Relaxed structures: amorphous P0.5Si0.5O1.64N0.41 on GaN

The learned potential PET-MAD made the insulator by melting and quenching. DFT then relaxed each cell, the stacks only partly.

A cell of the glass alone (N15O63P19Si19), relaxed in r2SCAN:
116
Lattice="12.4095 -0.138 0.3194 -0.138 11.9554 0.713 0.3194 0.713 12.6144" pbc="T T T"
O 1.173 3.878 0.395
O 10.565 -0.004 0.548
P 10.541 1.445 0.539
N 6.805 3.085 0.53
Si 7.138 4.726 0.82
P 3.251 9.901 0.831
O 9.268 2.132 1.104
O 7.156 0.527 1.302
O 11.675 2.159 1.339
N 11.151 4.879 1.346
Si 7.693 2.025 1.506
O 5.832 5.38 1.585
O 10.074 6.988 1.612
Si 12.252 3.654 1.7
O 8.394 4.853 1.843
Si 7.484 10.969 2.195
Si 9.819 5.516 2.275
N 3.494 9.773 2.388
O 6.055 10.124 2.483
O 0.319 3.885 2.905
O 2.766 3.153 3.007
O 7.591 2.383 3.064
P 5.578 5.558 3.123
O 4.093 5.869 3.204
P 4.707 10.135 3.257
O 8.508 10.858 3.433
N 6.582 6.628 3.623
P 1.674 3.763 3.754
O 5.847 4.16 3.794
O 9.843 5.464 3.878
O 1.865 5.277 4.164
Si 7.052 3.217 4.313
O 7.997 8.557 4.272
O 12.082 1.129 4.523
P 3.185 6.099 4.677
O 2.858 7.524 4.684
O 4.742 10.492 4.655
Si 8.548 10.009 4.795
P 7.178 7.352 4.859
O 1.227 3.083 5.084
P 0.544 1.586 5.331
N 8.31 3.919 5.281
P 9.318 5.226 5.35
O 6.784 2.203 5.58
O 8.309 6.475 5.564
O 3.915 5.34 5.702
N 1.681 0.602 5.795
O 9.832 9.748 5.797
N 6.134 7.904 5.903
O 7.691 10.683 6.043
O 9.201 1.54 6.275
P 8.174 2.571 6.345
O 10.368 5.137 6.334
O 12.1 1.9 6.97
Si 8.86 10.119 7.092
Si 2.273 0.499 7.292
P 6.336 8.489 7.321
O 3.573 1.408 7.656
N 7.952 8.783 7.743
N 5.298 9.633 7.734
O 7.815 3.058 7.772
O 9.515 10.869 8.318
O 8.754 6.205 8.383
O 1.16 0.806 8.481
Si 12.187 1.477 8.508
O 6.386 7.325 8.48
N 2.714 10.754 8.458
O 0.55 9.086 8.603
O 5.898 1.608 8.72
P 8.019 7.406 8.706
P 4.17 9.98 8.696
Si 4.4 2.118 8.812
O 4.277 3.761 8.869
O 8.283 0.728 8.96
O 10.96 0.624 9.061
Si 7.423 2.104 9.107
N 3.252 8.614 9.201
P 1.792 9.549 9.169
O 12.111 2.863 9.42
Si 9.452 11.777 9.661
O 4.092 6.267 9.851
O 4.686 10.627 10.056
Si 4.176 4.641 10.201
O 8.286 7.928 10.154
O 3.714 1.686 10.256
P 3.841 7.654 10.367
N 7.549 2.865 10.532
P 12.091 3.449 10.837
O 5.204 8.228 10.818
O 1.676 9.821 10.787
O 2.714 4.537 10.912
O 12.143 4.896 10.956
O 9.416 10.799 10.972
O 0.952 2.863 11.216
O 5.327 4.385 11.264
Si 5.444 9.827 11.26
O 6.905 10.353 11.359
O 10.919 2.753 11.646
Si 8.823 7.424 11.623
O 2.826 7.712 11.553
Si 6.447 3.2 11.655
O 10.374 7.008 11.724
P 3.942 1.53 11.805
O 5.449 1.845 12.047
P 2.108 3.601 12.003
P 1.63 8.794 12.008
O 7.779 6.282 12.099
Si 8.382 10.285 12.072
N 0.378 8.067 12.356
O 8.586 8.756 12.496
N 3.072 2.574 12.609
O 4.697 9.805 12.688
N 3.409 11.996 12.831
Si 11.389 7.088 13.019
O 2.291 9.646 13.157
O 8.343 11.119 13.431

A cell of the glass alone (N15O63P19Si19), relaxed in r2SCAN:
116
Lattice="12.0584 -0.0085 -0.4032 -0.0085 12.3046 -0.3617 -0.4032 -0.3617 12.2085" pbc="T T T"
O 11.609 5.299 -0.52
Si 6.708 10.042 -0.178
O 4.864 12.18 -0.234
Si 1.907 2.121 0.148
O 8.245 5.21 0.097
O 8.009 9.109 0.093
O 7.269 11.539 0.12
O 10.587 9.062 0.205
O 2.403 0.593 0.329
O 6.111 3.87 0.437
Si 6.303 0.511 0.545
O 0.348 2.001 0.693
P 4.073 9.152 0.72
O 11.894 11.877 0.727
Si 3.543 12.044 0.668
Si 9.838 3.038 0.783
O 3.199 10.454 0.892
O 5.562 9.647 0.953
O 2.622 3.191 1.13
P 7.426 4.332 1.126
Si 11.599 5.398 1.108
O 10.218 1.515 1.218
O 8.278 3.047 1.242
P 11.688 0.989 1.3
O 5.8 6.741 1.307
O 10.536 4.257 1.56
O 11.216 6.896 1.61
Si 11.056 8.504 1.67
O 6.171 1.199 2.029
O 3.749 8.279 2.014
O 0.964 4.998 2.133
O 3.437 5.554 2.085
Si 4.411 6.796 2.22
Si 2.401 4.31 2.278
O 3.89 0.391 2.476
N 7.174 4.928 2.527
P 6.682 6.417 2.64
O 9.768 9.003 2.569
N 7.821 7.433 2.822
O 0.29 9.199 2.765
O 0.076 1.505 3.137
P 5.225 0.796 3.245
O 5.389 6.629 3.57
P 8.765 8.366 3.556
O 2.634 3.556 3.689
O 5.75 12.077 3.76
O 4.842 2.18 3.916
O 11.372 3.588 4.032
P 11.504 2.152 4.098
O 7.979 9.537 4.223
Si 0.796 9.627 4.262
O 1.189 11.206 4.406
O 10.227 1.373 4.543
Si 3.377 2.476 4.641
O 9.71 7.707 4.631
O 2.827 0.946 4.738
O 2.103 8.756 4.67
P 10.318 12.036 4.661
O 11.575 9.35 4.846
N 0.712 6.094 5.02
N 8.784 11.896 5.144
Si 1.56 0.303 5.472
O 0.534 1.595 5.458
P 8.372 10.46 5.551
O 7.543 6.098 5.707
P 10.495 8.625 5.739
O 4.42 9.625 5.723
N 1.045 5.453 5.839
Si 3.057 8.711 6.007
O 11.157 12.064 6.145
N 3.241 3.049 6.229
O 6.975 10.53 6.242
N 9.405 9.567 6.359
N 3.567 7.198 6.553
N 11.236 7.673 6.693
Si 5.71 9.649 6.712
P 7.046 6.597 6.973
N 6.161 8.003 6.984
O 1.7 0.208 7.101
O 2.144 9.446 7.127
O 9.728 4.792 7.378
P 4.773 7.163 7.502
P 2.669 2.701 7.564
O 5.684 5.847 7.594
Si 0.312 -0.124 7.978
O 1.297 3.176 8.114
O 8.081 6.627 8.179
P 11.529 7.629 8.226
O 5.176 10.128 8.163
P 9.447 5.713 8.467
O 0.67 10.945 8.575
O 3.453 2.154 8.722
Si 1.614 9.602 8.656
O -0.046 1.118 8.96
N 10.601 6.69 9.049
O 4.518 7.691 8.966
N 0.668 8.346 9.263
Si 4.51 9.308 9.41
Si 0.444 2.54 9.472
O 11.308 3.51 9.465
O 2.979 9.82 9.568
N 8.986 4.944 9.923
O 6.32 3.307 10.18
O 8.986 9.094 10.197
P 3.12 3.134 10.378
Si 10.32 4.079 10.617
O 5.576 9.514 10.611
N 1.591 2.396 10.75
P 7.813 5.751 10.876
N 4.087 2.245 11.26
P 5.633 2.61 11.264
O 9.65 2.825 11.409
O 8.889 6.851 11.536
P 8.936 8.426 11.484
O 6.376 1.272 11.693
O 3.446 8.036 11.703

A cell of the glass alone (N15O63P19Si19), relaxed in r2SCAN:
116
Lattice="12.0955 -0.5483 -0.1262 -0.5483 11.9942 -0.0052 -0.1262 -0.0052 11.7025" pbc="T T T"
O 2.341 2.634 0.023
O 9.276 10.24 0.454
O 8.641 2.959 0.651
O 7.525 7.285 0.827
O 11.374 8.918 0.809
P 10.846 10.267 0.787
O 5.857 0.067 0.892
P 11.572 4.028 0.893
P 5.903 10.74 0.946
O 2.571 5.765 1.027
Si 4.189 5.926 0.981
P 8.139 5.98 1.008
O 0.003 6.071 0.996
O 4.923 9.511 1.101
O 1.707 8.253 1.267
P 1.873 2.699 1.393
O 4.83 4.516 1.413
O 0.747 3.834 1.639
Si 1.388 6.679 1.593
O 1.761 10.797 1.817
O 1.139 1.459 1.964
Si 8.892 3.627 2.11
O 10.562 3.954 2.096
O 4.491 7.029 2.105
O 10.912 11.065 2.138
N 8.03 5.069 2.245
O 6.892 10.617 2.2
P 1.842 9.44 2.315
Si 4.622 8.571 2.403
O 2.976 2.963 2.487
Si 4.45 3.675 2.737
Si 0.099 0.849 3.048
O 5.664 2.685 3.121
O 3.219 9.102 3.055
O 1.263 6.67 3.236
O 11.063 1.407 3.274
O 8.458 8.903 3.289
N 8.513 2.517 3.356
O 5.871 8.678 3.408
O 0.774 9.115 3.443
P 7.176 9.554 3.385
O 10.999 6.862 3.829
O 4.165 4.683 3.96
P 0.316 7.684 4.031
Si 6.942 2.458 4.096
Si 9.748 1.659 4.171
O 0.874 0.492 4.406
O 9.262 0.222 4.717
O 6.871 10.387 4.665
O 6.814 0.993 4.785
Si 7.82 -0.183 5.286
O 6.919 3.588 5.258
O 10.04 2.518 5.546
Si 3.951 5.13 5.48
O 3.347 6.624 5.532
O 0.937 7.731 5.457
O 2.353 11.353 5.631
Si 1.575 0.26 5.846
O 0.297 3.316 6.067
O 2.899 4.11 6.182
O 5.351 5.156 6.269
Si 2.318 7.587 6.299
O 2.095 1.632 6.577
P 6.75 4.462 6.56
O 2.991 9.006 6.593
O 4.772 10.952 6.61
P 11.068 2.227 6.688
O 9.624 10.412 6.73
Si 1.753 3.189 6.803
Si 3.183 10.588 6.784
O 0.051 11.403 6.817
O 7.64 -0.334 6.899
O 7.822 5.384 6.864
N 11.176 0.8 7.2
P 5.306 2.149 7.325
P 10.701 11.199 7.312
N 1.806 6.826 7.747
P 5.808 11.367 7.741
N 10.777 3.33 7.829
N 6.431 3.363 7.777
O 2.754 11.132 8.229
N 5.898 0.813 8.323
N 1.334 4.051 8.339
O 4.137 2.364 8.481
P -0.194 4.666 8.616
N 4.288 6.503 8.817
N 5.882 10.25 8.791
P 2.804 6.224 8.914
O 0.146 8.64 8.894
O 10.915 10.823 8.855
O 2.457 4.63 9.022
N 11.713 5.538 9.034
P 0.665 7.292 8.966
O 1.491 0.822 9.494
Si 6.785 3.76 9.496
Si 4.995 1.508 9.648
Si 2.223 11.769 9.615
O 8.385 3.491 9.771
O 8.211 9.658 9.799
P 6.595 9.364 9.873
N 6.371 5.268 9.962
P 5.463 6.503 9.963
O 1.878 6.931 10.044
N 6.182 7.913 9.969
Si -0.041 11.632 10.099
O 5.956 2.577 10.348
O 4.035 0.453 10.381
O 1.277 10.662 10.368
O 9.076 0.153 10.586
P 8.258 10.773 10.965
Si 9.202 3.773 11.117
N 10.882 3.571 11.223
O 4.551 6.495 11.29
N 6.705 10.275 11.361
O 11.284 11.256 11.407
O 8.887 5.423 11.545

A periodic stack with two interfaces, and hydrogen caps where the channel is cut (Ga120H18N138O72P20Si20), relaxed in r2SCAN:
388
Lattice="9.5674 5.5237 0 -9.5674 5.5237 0 0 0 48.1771" pbc="T T T"
Ga -0.044 0.045 0.045
Ga 1.587 2.713 0.015
Ga -3.179 5.526 0.042
Ga 6.362 5.517 -0.003
Ga 3.197 5.471 0.094
Ga -4.784 8.266 0.072
Ga 4.754 8.275 0.122
Ga 1.605 8.36 0.059
Ga -6.365 5.533 0.205
N -1.567 4.623 0.52
N -0.057 1.884 0.618
N 1.558 4.557 0.618
N 0.05 7.345 0.627
N -3.146 7.377 0.613
N 3.158 7.352 0.635
N -1.601 10.115 0.589
N 3.186 1.854 0.708
N -4.755 4.586 0.706
N 4.805 4.57 0.659
N -8.002 4.67 0.697
N 6.353 7.363 0.671
Ga -3.185 1.84 2.612
Ga -0.012 1.853 2.592
Ga 3.186 1.853 2.648
Ga -7.984 4.612 2.648
Ga -1.584 4.602 2.561
Ga 1.578 4.596 2.597
Ga 4.793 4.599 2.619
Ga -3.178 7.37 2.597
Ga 0.003 7.356 2.591
Ga 3.182 7.363 2.622
Ga -1.598 10.122 2.586
Ga -4.772 4.598 2.654
N 0 0 3.237
N -4.784 2.762 3.237
N -1.595 2.762 3.237
N 1.595 2.762 3.237
N 4.784 2.762 3.237
N -6.378 5.524 3.237
N -3.189 5.524 3.237
N 0 5.524 3.237
N 3.189 5.524 3.237
N 6.378 5.524 3.237
N -1.595 8.286 3.237
N 1.595 8.286 3.237
Ga 0 0 5.194
Ga -4.784 2.762 5.194
Ga -1.595 2.762 5.194
Ga 1.595 2.762 5.194
Ga 4.784 2.762 5.194
Ga -6.378 5.524 5.194
Ga -3.189 5.524 5.194
Ga 0 5.524 5.194
Ga 3.189 5.524 5.194
Ga 6.378 5.524 5.194
Ga -1.595 8.286 5.194
Ga 1.595 8.286 5.194
N -3.189 1.841 5.835
N 0 1.841 5.835
N 3.189 1.841 5.835
N -7.973 4.603 5.835
N -4.784 4.603 5.835
N -1.595 4.603 5.835
N 1.595 4.603 5.835
N 4.784 4.603 5.835
N 7.973 4.603 5.835
N -3.189 7.365 5.835
N 0 7.365 5.835
N 3.189 7.365 5.835
Ga -3.189 1.841 7.792
Ga 0 1.841 7.792
Ga 3.189 1.841 7.792
Ga -7.973 4.603 7.792
Ga -4.784 4.603 7.792
Ga -1.595 4.603 7.792
Ga 1.595 4.603 7.792
Ga 4.784 4.603 7.792
Ga 7.973 4.603 7.792
Ga -3.189 7.365 7.792
Ga 0 7.365 7.792
Ga 3.189 7.365 7.792
N 0 0 8.432
N -4.784 2.762 8.432
N -1.595 2.762 8.432
N 1.595 2.762 8.432
N 4.784 2.762 8.432
N -6.378 5.524 8.432
N -3.189 5.524 8.432
N 0 5.524 8.432
N 3.189 5.524 8.432
N 6.378 5.524 8.432
N -1.595 8.286 8.432
N 1.595 8.286 8.432
Ga 0 0 10.389
Ga -4.784 2.762 10.389
Ga -1.595 2.762 10.389
Ga 1.595 2.762 10.389
Ga 4.784 2.762 10.389
Ga -6.378 5.524 10.389
Ga -3.189 5.524 10.389
Ga 0 5.524 10.389
Ga 3.189 5.524 10.389
Ga 6.378 5.524 10.389
Ga -1.595 8.286 10.389
Ga 1.595 8.286 10.389
N -3.189 1.841 11.029
N 0 1.841 11.029
N 3.189 1.841 11.029
N -7.973 4.603 11.029
N -4.784 4.603 11.029
N -1.595 4.603 11.029
N 1.595 4.603 11.029
N 4.784 4.603 11.029
N 7.973 4.603 11.029
N -3.189 7.365 11.029
N 0 7.365 11.029
N 3.189 7.365 11.029
H -3.189 1.841 12.049
H 0 1.841 12.049
H 3.189 1.841 12.049
H -7.973 4.603 12.049
H -1.595 4.603 12.049
H 4.784 4.603 12.049
H -3.189 7.365 12.049
H 0 7.365 12.049
H 3.189 7.365 12.049
H -3.189 1.841 16.009
H 0 1.841 16.009
H 3.189 1.841 16.009
H -7.973 4.603 16.009
H -1.595 4.603 16.009
H 4.784 4.603 16.009
H -3.189 7.365 16.009
H 0 7.365 16.009
H 3.189 7.365 16.009
N -3.189 1.841 17.029
N 0 1.841 17.029
N 3.189 1.841 17.029
N -7.973 4.603 17.029
N -4.784 4.603 17.029
N -1.595 4.603 17.029
N 1.595 4.603 17.029
N 4.784 4.603 17.029
N 7.973 4.603 17.029
N -3.189 7.365 17.029
N 0 7.365 17.029
N 3.189 7.365 17.029
Ga 0 0 17.669
Ga -4.784 2.762 17.669
Ga -1.595 2.762 17.669
Ga 1.595 2.762 17.669
Ga 4.784 2.762 17.669
Ga -6.378 5.524 17.669
Ga -3.189 5.524 17.669
Ga 0 5.524 17.669
Ga 3.189 5.524 17.669
Ga 6.378 5.524 17.669
Ga -1.595 8.286 17.669
Ga 1.595 8.286 17.669
N 0 0 19.626
N -4.784 2.762 19.626
N -1.595 2.762 19.626
N 1.595 2.762 19.626
N 4.784 2.762 19.626
N -6.378 5.524 19.626
N -3.189 5.524 19.626
N 0 5.524 19.626
N 3.189 5.524 19.626
N 6.378 5.524 19.626
N -1.595 8.286 19.626
N 1.595 8.286 19.626
Ga -3.189 1.841 20.266
Ga 0 1.841 20.266
Ga 3.189 1.841 20.266
Ga -7.973 4.603 20.266
Ga -4.784 4.603 20.266
Ga -1.595 4.603 20.266
Ga 1.595 4.603 20.266
Ga 4.784 4.603 20.266
Ga 7.973 4.603 20.266
Ga -3.189 7.365 20.266
Ga 0 7.365 20.266
Ga 3.189 7.365 20.266
N -3.189 1.841 22.223
N 0 1.841 22.223
N 3.189 1.841 22.223
N -7.973 4.603 22.223
N -4.784 4.603 22.223
N -1.595 4.603 22.223
N 1.595 4.603 22.223
N 4.784 4.603 22.223
N 7.973 4.603 22.223
N -3.189 7.365 22.223
N 0 7.365 22.223
N 3.189 7.365 22.223
Ga 0 0 22.863
Ga -4.784 2.762 22.863
Ga -1.595 2.762 22.863
Ga 1.595 2.762 22.863
Ga 4.784 2.762 22.863
Ga -6.378 5.524 22.863
Ga -3.189 5.524 22.863
Ga 0 5.524 22.863
Ga 3.189 5.524 22.863
Ga 6.378 5.524 22.863
Ga -1.595 8.286 22.863
Ga 1.595 8.286 22.863
N 0 0 24.82
N -4.784 2.762 24.82
N -1.595 2.762 24.82
N 1.595 2.762 24.82
N 4.784 2.762 24.82
N -6.378 5.524 24.82
N -3.189 5.524 24.82
N 0 5.524 24.82
N 3.189 5.524 24.82
N 6.378 5.524 24.82
N -1.595 8.286 24.82
N 1.595 8.286 24.82
Ga -4.774 4.594 25.418
Ga 7.963 4.599 25.404
Ga -3.188 7.368 25.441
Ga 0.009 7.371 25.406
Ga 1.592 10.119 25.398
Ga -3.173 1.842 25.495
Ga -0.014 1.858 25.454
Ga 3.194 1.852 25.463
Ga -1.601 4.598 25.473
Ga 1.582 4.588 25.495
Ga 4.786 4.614 25.493
Ga 3.193 7.369 25.462
N -7.969 4.615 27.339
N 0.05 7.404 27.325
N -1.618 10.105 27.32
N -0.058 1.861 27.408
N -4.763 4.571 27.358
N -1.625 4.615 27.432
N -3.175 7.395 27.408
N -3.14 1.839 27.5
N 1.545 4.519 27.52
N 4.777 4.637 27.543
N -6.328 7.365 27.483
N 3.21 7.373 27.46
Ga -6.361 5.469 27.866
Ga 9.548 5.526 27.853
Ga -1.553 8.273 27.927
Ga -4.747 2.754 28.032
Ga -3.202 5.55 28.018
Ga -0.044 5.574 28.033
Ga 1.558 2.615 28.135
Ga 3.122 5.537 28.067
Ga 6.437 5.524 28.096
Ga -4.727 8.304 28.089
Ga 1.599 8.317 28.055
Ga -1.578 2.822 28.205
O -0.679 6.283 29.587
O -0.014 10.617 29.646
O -3.8 5.869 29.731
O 1.404 1.63 29.768
O -6.45 5.017 29.793
O 2.381 5.925 29.78
O -4.458 2.985 29.866
O 7.099 5.441 29.879
O -1.536 8.611 29.889
O 5.054 2.96 30.042
O -1.334 3.205 30.01
P -1.293 10.174 30.407
O 2.746 3.646 30.629
Si -5.027 5.523 30.634
Si -7.516 6.049 30.695
Si -0.489 7.411 30.684
O 4.812 5.512 30.906
P 2.022 5.055 30.966
P 3.985 2.804 31.079
N 0.882 8.306 31.064
O 0.612 4.806 31.241
N -6.005 6.798 31.286
P -4.422 2.982 31.398
Si -1.556 3.307 31.586
O -4.643 4.487 31.812
O -3.006 2.537 31.863
N -0.983 10.091 31.934
O -8.041 5.146 31.959
P 4.218 6.183 32.067
O -1.099 6.923 32.085
N 4.027 7.727 32.141
P 0.486 9.432 32.124
O 2.721 5.574 32.28
O -0.362 2.552 32.473
O 4.333 3.272 32.549
O -1.861 4.64 32.485
O 1.984 2.974 33.157
Si -0.85 5.729 33.162
O 4.943 5.687 33.397
O 0.588 8.937 33.629
P 0.429 3.086 33.722
P 3.397 2.914 33.84
O 0.266 4.633 33.8
O -0.827 6.7 34.479
N -5.796 7.195 34.696
Si -0.501 8.284 34.739
N -1.875 9.217 34.662
P 4.428 5.605 34.883
O 0.275 2.339 34.954
N 3.708 4.109 34.957
O 3.731 6.758 35.406
O 5.841 5.359 35.603
P 6.783 4.093 35.794
Si 4.177 2.691 35.979
O 0.178 8.302 36.262
O -3.778 8.506 36.313
O 7.518 4.532 37.092
N 3.54 2.407 37.504
O 2.252 5.42 37.62
Si 0.537 8.313 37.823
O 2.148 7.961 38.037
Si 8.267 5.151 38.364
P 2.803 6.526 38.388
O 4.406 6.593 38.393
O 0.067 9.806 38.466
O -1.467 3.858 38.583
P 4.369 2.843 38.695
N -1.613 1.243 38.834
O -0.287 7.257 38.791
N 4.986 4.03 39.359
P -1.725 2.75 39.488
N 7.086 5.621 39.491
Si 5.351 5.69 39.482
O -4.902 7.044 39.561
O 2.477 6.443 39.928
O -3.296 2.702 39.989
O -2.454 6.733 40.108
Si -0.749 6.758 40.246
O -4.3 4.913 40.278
P -3.871 6.368 40.503
O -0.358 5.341 40.822
O -0.974 2.794 40.864
O 4.888 6.204 40.912
P -4.104 3.465 41.115
O 4.035 8.413 41.211
Si 3.347 6.686 41.315
O -0.345 7.897 41.37
O 1.345 3.549 41.755
Si -0.245 3.993 41.758
O -4.086 6.884 41.929
O 1.996 7.381 42.131
O 1.181 9.67 42.215
O -3.417 3.823 42.343
O 3.227 5.354 42.297
O -6.433 5.891 42.324
P 0.734 8.145 42.504
Si 2.459 4.075 42.807
O 3.579 2.884 43.022
Si -5.386 6.957 42.951
Si -7.291 4.838 43.181
N -0.792 4.207 43.308
N 0.213 7.985 43.928
N -6.319 3.827 44.253
N 1.66 4.388 44.303
O 5.542 7.394 44.259
O 0.182 2.14 44.44
O -4.83 6.378 44.357
P 0.072 3.854 44.54
N -7.935 5.575 44.628
O 2.979 6.741 44.621
Si 4.066 7.888 44.746
Si 2.174 5.582 45.42
P 0.792 1.207 45.509
P -7.093 4.474 45.582
Si 0.293 7.917 45.572
Si 6.167 7.218 45.79
P -4.802 6.303 45.913
O -0.224 4.161 45.979
O 0.91 6.428 46.146
O -0.192 0.392 46.333
O -2.219 2.602 46.311
O -3.516 5.623 46.34
O 4.665 8.025 46.337
O -1.088 8.169 46.34
N 1.582 8.924 46.338
O 1.728 2.01 46.397
O 6.17 5.729 46.351
O -4.93 7.72 46.428
O 3.116 4.971 46.53
N -6.06 5.345 46.459
Ga -1.653 2.771 48.071
Ga 0.055 5.522 48.058
Ga -1.531 8.27 48.126
